Relaxed structures: P2/c InNbO4(110) on F-43m InAs(110)

2 cells of InNbO4(110) on 3 of InAs(110), with [1-10] along [1-1-2]; the film is strained by +2.5% and −1.3% in the plane and −0.4% along its normal. The learned potential PET-MAD placed the film on the substrate, for up to three pairs of terminations. DFT then relaxed up to 6 Å on each side of the interface, with the rest of the substrate held and the rest of the film rigid, and the same atoms of each slab alone.

The strained slab of P2/c InNbO4(110) alone (20 In, 20 Nb and 80 O atoms), relaxed in r2SCAN+rVV10:
120
Lattice="4.3047 6.0877 0 -8.6093 6.0877 0 0 0 32" pbc="T T F"
O -0.225 0.327 6.774
O -4.53 3.371 6.774
O 1.342 3.462 6.845
O -2.962 6.505 6.845
In 2.667 4.984 7.44
In -1.637 8.028 7.439
Nb 0.78 1.763 7.515
Nb -3.525 4.806 7.515
O -1.905 4.142 7.937
O -6.21 7.186 7.937
O 1.483 6.555 8.067
O -2.821 9.599 8.067
O -0.125 2.05 9.124
O -4.43 5.094 9.124
O -0.96 7.13 9.224
O -5.265 10.174 9.224
In -1.159 3.817 9.849
In -5.463 6.861 9.849
Nb 0.952 6.89 9.78
Nb -3.353 9.933 9.78
O -3.002 2.646 10.037
O -7.307 5.69 10.037
O 0.683 4.784 10.051
O -3.622 7.828 10.051
O 2.536 6.234 10.838
O -1.769 9.278 10.838
O -2.353 5.313 10.893
O -6.658 8.357 10.893
In 0.113 1.038 11.113
In -4.192 4.082 11.113
Nb 2.247 4.124 11.1
Nb -2.057 7.168 11.1
O -0.172 6.986 11.633
O -4.476 10.03 11.633
O -0.807 2.886 11.795
O -5.112 5.93 11.795
O 1.548 4.447 12.816
O -2.757 7.491 12.816
O -3.429 3.417 12.969
O -7.734 6.461 12.969
Nb -1.52 3.26 13.493
Nb -5.825 6.304 13.493
In 0.634 6.317 13.484
In -3.671 9.361 13.484
O -1.192 5.106 13.708
O 2.503 7.242 13.741
O -5.496 8.15 13.708
O -1.801 10.286 13.741
O 0.039 2.588 14.558
O -4.266 5.632 14.558
O -0.57 7.767 14.594
O -4.874 10.811 14.594
Nb -0.243 0.481 14.807
Nb -4.548 3.525 14.807
In 1.907 3.514 14.815
In -2.398 6.557 14.815
O -2.641 3.369 15.331
O -6.945 6.412 15.331
O 0.994 5.384 15.484
O -3.31 8.428 15.484
O -0.937 0.842 16.517
O -5.242 3.886 16.517
O -1.61 5.9 16.67
O -5.915 8.944 16.67
In -1.851 2.712 17.185
Nb 0.299 5.743 17.194
In -6.156 5.755 17.185
Nb -4.005 8.787 17.194
O 0.018 3.637 17.442
O -4.287 6.68 17.442
O 0.628 7.589 17.409
O -3.677 10.632 17.409
O -3.055 4.162 18.295
O 1.858 5.071 18.259
O -7.36 7.205 18.295
O -2.447 8.115 18.259
Nb 1.576 2.964 18.508
Nb -2.729 6.008 18.508
In 3.726 5.996 18.516
In -0.579 9.04 18.516
O -0.821 5.851 19.032
O -5.126 8.895 19.032
O -1.491 1.778 19.185
O -5.796 4.822 19.185
O 0.862 3.343 20.207
O -3.443 6.387 20.207
O 0.225 8.376 20.365
O -4.08 11.42 20.365
Nb -2.195 2.104 20.896
Nb -6.5 5.148 20.896
In -0.056 5.191 20.879
In -4.36 8.235 20.879
O -1.896 3.958 21.116
O -6.2 7.002 21.116
O 1.82 6.081 21.167
O -2.485 9.124 21.167
O -0.631 1.437 21.947
O -4.936 4.481 21.947
O -1.249 6.618 21.959
O -5.554 9.662 21.959
In 1.203 2.406 22.145
In -3.102 5.45 22.145
Nb 3.406 5.418 22.222
Nb -0.899 8.461 22.222
O 1.01 8.22 22.777
O -3.295 11.264 22.777
O 0.177 4.173 22.868
O -4.128 7.217 22.868
O 2.868 5.747 23.931
O -1.436 8.791 23.931
O -2.356 5.139 24.055
O -6.66 8.183 24.055
Nb -0.737 4.466 24.473
In 1.689 7.324 24.547
Nb -5.041 7.509 24.473
In -2.616 10.368 24.547
O -1.311 2.77 25.146
O -5.616 5.814 25.146
O 0.271 5.9 25.211
O -4.033 8.944 25.211
